Relaxed point defects in InGaS3 (Cmc21)

Each is one defect in a periodic cell, named by the atoms that it adds and removes. Nearby atoms may have rearranged, and its site needn't be the most stable one. Unless it was free, the lattice is the bulk crystal's, which may come from another functional.

In in place of one S atom (Ga10In11S29, charge +3), loosely relaxed in r2SCAN+rVV10:
50
Lattice="7.527 0 -6.1573 5.6452 9.6182 0 5.6452 -9.6182 6.1573" pbc="T T T"
S 9.376 4.345 -4.612
S 7.548 1.256 -4.419
S 11.283 1.302 -4.41
S 11.442 7.749 -4.389
S 9.375 -1.915 -4.316
Ga 9.386 2.263 -3.545
Ga 13.145 2.234 -3.447
In 13.196 6.269 -3.288
In 9.537 6.622 -3.328
S 9.351 -4.196 -1.568
S 13.159 -4.174 -1.579
S 11.262 5.421 -1.622
S 3.7 -1.299 -1.357
S 7.492 -1.227 -1.288
S 11.276 -1.181 -1.32
S 15.058 -1.195 -1.313
S 16.951 2.039 -1.264
S 5.827 2.547 -1.325
S 9.247 2.52 -1.283
S 13.116 2.044 -1.229
In 7.595 4.58 -0.492
Ga 5.549 -2.264 -0.39
Ga 9.473 -2.232 -0.404
Ga 13.17 -2.165 -0.412
Ga 7.509 7.308 -0.378
In 7.503 1.008 -0.35
In 9.411 -6.4 -0.071
In 13.191 -6.336 -0.122
In 3.71 3.325 0.004
In 11.366 3.351 0.062
S 11.329 -5.302 1.493
S 5.73 4.195 1.479
S 9.386 4.317 1.531
S 7.603 -5.313 1.561
S 11.302 1.335 1.749
S 9.431 -8.348 1.782
S 13.145 -1.967 1.83
S 5.609 -1.919 1.791
S 9.318 -1.853 1.774
S 7.537 1.047 2.089
Ga 11.32 -7.364 2.578
Ga 7.562 -7.352 2.711
Ga 9.441 2.303 2.675
In 11.153 -3.106 2.863
In 3.743 -3.141 3.015
In 7.485 -3.134 3.026
S 9.452 -4.198 4.584
S 11.362 -1.317 4.753
S 7.574 -7.598 4.932
Ga 9.43 -2.161 5.705

In in place of one S atom (Ga10In11S29, charge +5), loosely relaxed in r2SCAN+rVV10:
50
Lattice="7.527 0 -6.1573 5.6452 9.6182 0 5.6452 -9.6182 6.1573" pbc="T T T"
S 9.379 4.288 -4.603
S 7.549 1.258 -4.389
S 11.423 7.831 -4.375
S 12.933 4.136 -4.326
Ga 9.447 2.198 -3.559
Ga 13.115 1.981 -3.401
In 9.515 6.596 -3.402
In 13.005 6.36 -3.114
S 9.281 -4.153 -1.651
S 13.21 -4.218 -1.571
S 3.823 -1.017 -1.513
S 11.003 5.469 -1.528
S 11.268 -1.231 -1.378
S 9.682 1.893 -1.365
S 7.422 -1.25 -1.26
S 15.039 -1.187 -1.329
S 6.092 2.917 -1.262
S 13.19 1.905 -1.183
S 16.96 2 -1.234
Ga 7.485 8.39 -0.545
Ga 9.449 -2.207 -0.422
Ga 13.172 -2.179 -0.429
In 7.587 1.077 -0.448
Ga 5.427 -2.192 -0.335
In 9.423 -6.426 -0.06
In 13.216 -6.378 -0.119
In 11.379 3.235 -0.021
In 3.728 3.315 -0.027
In 7.339 4.567 0.382
S 7.46 6.982 1.233
S 11.338 -5.232 1.41
S 7.57 -5.319 1.512
S 3.774 1.2 1.599
S 9.459 4.171 1.568
S 11.37 1.25 1.747
S 5.535 -1.908 1.84
S 13.149 -1.925 1.825
S 9.285 -1.847 1.757
S 9.538 -8.295 1.882
S 7.547 0.991 2.012
Ga 11.404 -7.204 2.591
Ga 7.586 -7.357 2.674
Ga 9.487 2.106 2.705
In 11.146 -3.06 2.811
In 7.484 -3.146 3.01
In 3.781 -3.218 3.076
S 9.555 -4.12 4.619
S 11.186 -1.012 4.597
S 7.61 -7.618 4.91
Ga 9.426 -2.07 5.711

In in place of one S atom (Ga10In11S29, charge -1), loosely relaxed in r2SCAN+rVV10:
50
Lattice="7.527 0 -6.1573 5.6452 9.6182 0 5.6452 -9.6182 6.1573" pbc="T T T"
In 7.549 0.356 -4.922
S 9.397 4.155 -4.582
S 9.309 -1.919 -4.364
S 11.498 1.2 -4.364
S 11.27 7.529 -4.355
Ga 5.689 1.826 -3.556
Ga 9.377 1.848 -3.567
Ga 13.253 2.251 -3.444
In 9.365 6.322 -3.143
In 13.165 6.294 -3.083
S 13.173 -4.058 -1.615
S 9.429 -4.205 -1.478
S 7.521 5.336 -1.525
S 11.277 5.395 -1.5
S 3.722 -1.246 -1.359
S 7.509 -1.21 -1.426
S 11.278 -1.126 -1.361
S 15.118 -1.178 -1.343
S 5.609 1.998 -1.261
S 9.473 2.018 -1.26
S 13.222 2.056 -1.22
S 17 2.118 -1.16
Ga 9.4 -2.123 -0.451
Ga 5.632 -2.15 -0.437
Ga 13.181 -2.039 -0.439
Ga 7.525 7.348 -0.43
In 13.167 -6.002 -0.096
In 7.557 3.104 -0.093
In 3.754 3.126 0.017
In 11.286 3.189 -0.004
In 9.407 -6.396 0.095
S 5.7 4.258 1.529
S 9.404 4.302 1.547
S 11.347 -5.492 1.64
S 7.497 -5.352 1.61
S 13.182 -2.009 1.782
S 5.664 -1.893 1.776
S 9.41 -1.904 1.758
S 14.84 1.223 1.821
S 7.603 1.265 1.837
S 11.24 1.268 1.859
Ga 9.412 2.304 2.749
Ga 7.436 -7.387 2.79
In 7.559 -3.115 2.946
In 11.264 -3.244 2.967
In 3.736 -3.104 2.962
S 9.348 -4.308 4.578
S 11.264 -1.297 4.837
S 7.368 -7.605 5.032
Ga 9.379 -2.32 5.73

In in place of one S atom (Ga10In11S29, charge -3), loosely relaxed in r2SCAN+rVV10:
50
Lattice="7.527 0 -6.1573 5.6452 9.6182 0 5.6452 -9.6182 6.1573" pbc="T T T"
S 9.504 4.108 -4.701
S 7.564 1.179 -4.391
S 11.243 7.638 -4.316
S 9.352 -1.859 -4.15
Ga 9.496 2.126 -3.516
Ga 5.643 2.153 -3.548
Ga 13.191 2.247 -3.524
In 9.241 6.609 -3.169
In 13.12 6.362 -3.144
In 7.484 5.197 -1.625
S 9.395 -4.269 -1.543
S 13.126 -4.236 -1.491
S 11.35 5.36 -1.478
S 11.258 -1.268 -1.373
S 15.056 -1.229 -1.405
S 5.486 1.731 -1.361
S 16.983 1.93 -1.362
S 7.48 -1.265 -1.286
S 9.642 1.724 -1.321
S 13.215 1.992 -1.303
S 3.724 -1.133 -1.115
Ga 5.573 -2.217 -0.384
Ga 9.388 -2.222 -0.418
Ga 13.169 -2.134 -0.435
In 7.561 2.851 -0.34
Ga 7.444 7.337 -0.234
In 9.49 -6.466 -0.124
In 13.218 -6.464 -0.063
In 3.775 3.155 -0.102
In 11.329 3.254 -0.08
S 11.298 -5.477 1.416
S 5.649 4.237 1.528
S 9.463 4.255 1.531
S 7.595 -5.43 1.552
S 13.141 -1.58 1.676
S 3.863 1.15 1.729
S 7.551 1.238 1.702
S 11.294 1.25 1.665
S 15.072 1.167 1.657
S 9.362 -2.004 1.797
S 5.662 -2.063 1.852
Ga 7.559 -7.489 2.612
Ga 9.441 2.245 2.605
In 3.719 -3.229 2.998
In 11.364 -2.984 3.018
In 7.526 -3.301 3.063
S 9.261 -4.237 4.721
S 7.519 -7.706 4.817
S 11.231 -1.061 5.016
Ga 9.395 -2.164 5.76

In in place of one S atom (Ga10In11S29, charge +2, atomic moments summing to 0.6 μB), loosely relaxed in r2SCAN+rVV10:
50
Lattice="7.527 0 -6.1573 5.6452 9.6182 0 5.6452 -9.6182 6.1573" pbc="T T T"
S 9.383 4.303 -4.691
S 7.543 1.218 -4.417
S 11.3 1.292 -4.415
S 11.288 7.634 -4.322
S 9.338 -1.849 -4.195
Ga 9.386 2.258 -3.581
Ga 13.153 2.263 -3.464
In 13.144 6.258 -3.288
In 9.31 6.502 -3.198
S 9.339 -4.192 -1.555
S 13.161 -4.17 -1.575
S 11.293 5.414 -1.563
S 5.843 2.572 -1.361
S 3.687 -1.258 -1.282
S 7.498 -1.223 -1.255
S 11.268 -1.175 -1.335
S 15.081 -1.204 -1.32
S 16.951 2.011 -1.301
S 9.26 2.533 -1.316
S 13.128 2.045 -1.245
In 7.62 4.679 -0.685
Ga 5.54 -2.248 -0.374
Ga 9.486 -2.228 -0.378
Ga 13.17 -2.132 -0.429
In 7.51 1.037 -0.373
In 13.201 -6.377 -0.162
Ga 7.506 7.387 -0.245
In 9.427 -6.395 -0.092
In 3.723 3.311 -0.016
In 11.383 3.379 0.063
S 11.347 -5.31 1.446
S 5.763 4.203 1.457
S 9.367 4.323 1.508
S 7.624 -5.328 1.579
S 9.446 -8.363 1.746
S 11.296 1.34 1.709
S 5.616 -1.938 1.813
S 9.377 -1.894 1.809
S 13.127 -1.817 1.776
S 7.535 1.046 2.067
Ga 11.326 -7.358 2.544
Ga 9.436 2.313 2.641
Ga 7.571 -7.384 2.684
In 11.283 -3.108 2.916
In 3.73 -3.159 3.018
In 7.516 -3.146 3.036
S 9.476 -4.206 4.588
S 11.352 -1.3 4.843
S 7.585 -7.643 4.894
Ga 9.42 -2.191 5.759

In in place of one S atom (Ga10In11S29, charge +4, atomic moments summing to 0.6 μB), loosely relaxed in r2SCAN+rVV10:
50
Lattice="7.527 0 -6.1573 5.6452 9.6182 0 5.6452 -9.6182 6.1573" pbc="T T T"
S 9.37 4.341 -4.636
S 7.554 1.246 -4.431
S 11.284 1.314 -4.434
S 11.438 7.763 -4.381
S 9.368 -1.912 -4.268
Ga 9.381 2.28 -3.569
Ga 13.151 2.217 -3.475
In 9.524 6.604 -3.364
In 13.161 6.272 -3.246
In 11.297 -3.117 -3.087
S 9.352 -4.191 -1.578
S 13.16 -4.164 -1.553
S 11.229 5.418 -1.617
S 3.73 -1.278 -1.38
S 7.486 -1.285 -1.271
S 11.279 -1.159 -1.294
S 15.062 -1.187 -1.309
S 13.149 2.016 -1.263
S 16.95 2.006 -1.281
S 5.825 2.543 -1.338
S 9.272 2.519 -1.3
Ga 5.536 -2.291 -0.353
Ga 9.491 -2.243 -0.381
Ga 13.18 -2.134 -0.394
In 7.52 0.972 -0.39
In 7.597 4.462 -0.271
Ga 7.492 7.733 -0.31
In 9.424 -6.421 -0.08
In 13.182 -6.362 -0.147
In 3.676 3.293 -0.051
In 11.406 3.309 0.035
S 7.616 -5.318 1.549
S 11.339 -5.322 1.476
S 5.68 4.224 1.467
S 9.437 4.339 1.548
S 11.313 1.313 1.721
S 9.439 -8.373 1.76
S 5.6 -1.894 1.814
S 9.321 -1.858 1.797
S 13.134 -1.953 1.851
S 7.547 1.062 2.061
Ga 11.321 -7.378 2.56
Ga 7.574 -7.366 2.68
Ga 9.462 2.27 2.663
In 11.151 -3.142 2.835
In 7.472 -3.139 3.029
S 9.452 -4.202 4.571
S 11.31 -1.288 4.723
S 7.55 -7.631 4.899
Ga 9.402 -2.181 5.718

In in place of one S atom (Ga10In11S29, charge -2, atomic moments summing to 0.7 μB), loosely relaxed in r2SCAN+rVV10:
50
Lattice="7.527 0 -6.1573 5.6452 9.6182 0 5.6452 -9.6182 6.1573" pbc="T T T"
S 9.486 4.159 -4.674
S 7.559 1.208 -4.397
S 11.238 7.617 -4.344
S 9.341 -1.836 -4.141
Ga 9.488 2.138 -3.512
Ga 5.647 2.169 -3.52
Ga 13.185 2.243 -3.501
In 9.224 6.576 -3.221
In 13.108 6.35 -3.143
S 9.393 -4.27 -1.549
S 13.166 -4.246 -1.511
In 7.47 5.166 -1.513
S 11.253 5.339 -1.52
S 11.263 -1.272 -1.392
S 15.076 -1.259 -1.425
S 7.458 -1.293 -1.296
S 5.465 1.7 -1.344
S 9.643 1.694 -1.326
S 13.215 1.998 -1.281
S 16.974 1.961 -1.308
S 3.687 -1.224 -1.192
Ga 13.169 -2.148 -0.479
Ga 5.558 -2.252 -0.391
Ga 9.389 -2.222 -0.437
In 7.557 2.749 -0.322
Ga 7.406 7.35 -0.2
In 9.478 -6.424 -0.086
In 3.793 3.192 -0.08
In 11.31 3.234 -0.077
In 13.211 -6.433 -0.048
S 7.575 -5.411 1.539
S 11.314 -5.42 1.49
S 5.661 4.234 1.54
S 9.447 4.244 1.528
S 13.175 -1.585 1.643
S 3.846 1.181 1.714
S 15.072 1.208 1.676
S 11.29 1.256 1.709
S 5.655 -2.062 1.835
S 9.38 -1.994 1.78
S 7.551 1.214 1.753
Ga 7.552 -7.459 2.636
Ga 9.434 2.253 2.647
In 7.551 -3.301 3.039
In 3.718 -3.233 2.974
In 11.412 -2.911 2.961
S 9.43 -4.245 4.641
S 7.534 -7.656 4.845
S 11.243 -1.078 4.956
Ga 9.413 -2.187 5.735

In in place of one Ga atom (Ga9In11S30, charge -2), relaxed in r2SCAN+rVV10:
50
Lattice="7.527 0 -6.1573 5.6452 9.6182 0 5.6452 -9.6182 6.1573" pbc="T T T"
S 9.464 4.213 -4.589
S 11.351 1.249 -4.417
S 7.55 1.187 -4.333
S 11.285 7.642 -4.349
S 9.368 -1.864 -4.155
Ga 5.676 2.248 -3.491
Ga 9.444 2.187 -3.469
Ga 13.206 2.26 -3.484
In 9.407 6.399 -3.148
In 13.137 6.395 -3.103
S 7.505 5.205 -1.723
S 9.361 -4.258 -1.521
S 13.14 -4.277 -1.517
S 11.283 5.391 -1.464
S 3.861 -1.225 -1.364
S 7.542 -1.213 -1.335
S 14.989 -1.237 -1.337
S 9.491 1.878 -1.278
S 16.916 1.931 -1.295
S 5.602 1.966 -1.284
S 13.199 2.023 -1.262
S 11.286 -1.206 -1.225
Ga 5.688 -2.177 -0.379
Ga 9.395 -2.212 -0.402
Ga 13.148 -2.243 -0.373
In 7.507 7.327 -0.348
In 13.223 -6.516 -0.08
In 9.456 -6.386 -0.054
In 7.568 3.139 -0.116
In 3.769 3.231 -0.044
In 11.3 3.207 -0.046
S 11.339 -5.36 1.486
S 5.658 4.288 1.542
S 9.42 4.309 1.494
S 7.558 -5.4 1.585
S 9.452 -8.369 1.707
S 9.324 -1.987 1.807
S 13.173 -1.96 1.823
S 5.658 -1.92 1.821
S 7.547 1.241 1.787
S 11.289 1.27 1.775
Ga 7.565 -7.439 2.682
Ga 9.401 2.282 2.67
In 7.458 -3.231 3.038
In 11.226 -3.203 2.998
In 3.772 -3.169 3.058
S 9.296 -4.239 4.671
S 11.16 -1.205 4.795
S 7.609 -7.74 4.88
Ga 9.333 -2.194 5.749

In in place of one Ga atom (Ga9In11S30, charge -1, atomic moments summing to 0.6 μB), relaxed in r2SCAN+rVV10:
50
Lattice="7.527 0 -6.1573 5.6452 9.6182 0 5.6452 -9.6182 6.1573" pbc="T T T"
S 9.451 4.217 -4.609
S 7.548 1.214 -4.363
S 11.337 1.25 -4.412
S 11.288 7.624 -4.353
S 9.384 -1.89 -4.151
Ga 5.665 2.232 -3.483
Ga 9.442 2.192 -3.471
Ga 13.202 2.243 -3.481
In 9.407 6.399 -3.151
In 13.142 6.388 -3.103
S 7.507 5.273 -1.662
S 9.379 -4.26 -1.522
S 13.149 -4.272 -1.52
S 11.277 5.381 -1.496
S 3.879 -1.211 -1.392
S 7.539 -1.229 -1.318
S 11.289 -1.234 -1.254
S 14.992 -1.246 -1.328
S 9.468 1.925 -1.265
S 5.631 1.973 -1.27
S 13.193 2.006 -1.262
S 16.931 1.957 -1.279
Ga 5.679 -2.19 -0.385
Ga 9.398 -2.217 -0.397
Ga 13.15 -2.239 -0.372
In 7.505 7.425 -0.359
In 13.208 -6.484 -0.071
In 9.44 -6.401 -0.052
In 7.561 3.16 -0.097
In 3.779 3.225 -0.049
In 11.309 3.208 -0.045
S 11.318 -5.373 1.504
S 5.666 4.27 1.536
S 9.422 4.274 1.515
S 7.546 -5.393 1.57
S 9.44 -8.374 1.729
S 5.631 -1.953 1.826
S 9.348 -1.997 1.815
S 13.164 -1.974 1.832
S 7.543 1.24 1.77
S 11.298 1.256 1.768
Ga 7.555 -7.431 2.684
Ga 9.411 2.245 2.672
In 7.47 -3.224 3.031
In 11.24 -3.208 3
In 3.764 -3.2 3.059
S 9.342 -4.245 4.637
S 11.142 -1.191 4.765
S 7.578 -7.699 4.893
Ga 9.341 -2.202 5.744
